Relaxed crystal structures

La5Sb3 (P63/mcm), relaxed in r2SCAN:
{"group": "P6_3/mcm", "cell": {"a": 9.581, "c": 6.676}, "sites": [["La", "4d", "1/3", "2/3", 0], ["La", "6g", 0.2551, 0, 0.25], ["Sb", "6g", 0.6171, 0, 0.25]]}

La5Sb3 (P63/mcm), relaxed in revTPSS:
{"group": "P6_3/mcm", "cell": {"a": 9.532, "c": 6.593}, "sites": [["La", "4d", "1/3", "2/3", 0], ["La", "6g", 0.2544, 0, 0.25], ["Sb", "6g", 0.6146, 0, 0.25]]}

Fe7Al12 (P-1), relaxed in r2SCAN:
{"group": "P-1", "cell": {"a": 4.83, "b": 6.363, "c": 8.789, "alpha": 89.24, "beta": 73.76, "gamma": 83.15}, "sites": [["Fe", "1a", 0, 0, 0], ["Fe", "2i", 0.1058, 0.3411, 0.119], ["Fe", "2i", 0.2467, 0.5212, 0.5894], ["Fe", "2i", 0.4426, 0.8435, 0.4222], ["Al", "2i", 0.1187, 0.1875, 0.4759], ["Al", "2i", 0.1812, 0.295, 0.8249], ["Al", "2i", 0.2502, 0.8793, 0.7102], ["Al", "2i", 0.2882, 0.5462, 0.3013], ["Al", "2i", 0.3511, 0.9818, 0.1643], ["Al", "2i", 0.3445, 0.6609, 0.9653]]}

Mn5As4 (Cmc21), relaxed in r2SCAN:
{"group": "Cmc2_1", "cell": {"a": 3.727, "b": 13.635, "c": 12.241}, "sites": [["Mn", "4a", 0, 0.0279, 0], ["Mn", "4a", 0, 0.1676, 0.4268], ["Mn", "4a", 0, 0.2299, 0.1235], ["Mn", "4a", 0, 0.3735, 0.2922], ["Mn", "4a", 0, 0.4327, 0.6808], ["As", "4a", 0, 0.0105, 0.2993], ["As", "4a", 0, 0.2652, 0.7797], ["As", "4a", 0, 0.3433, 0.5009], ["As", "4a", 0, 0.4078, 0.0646]]}
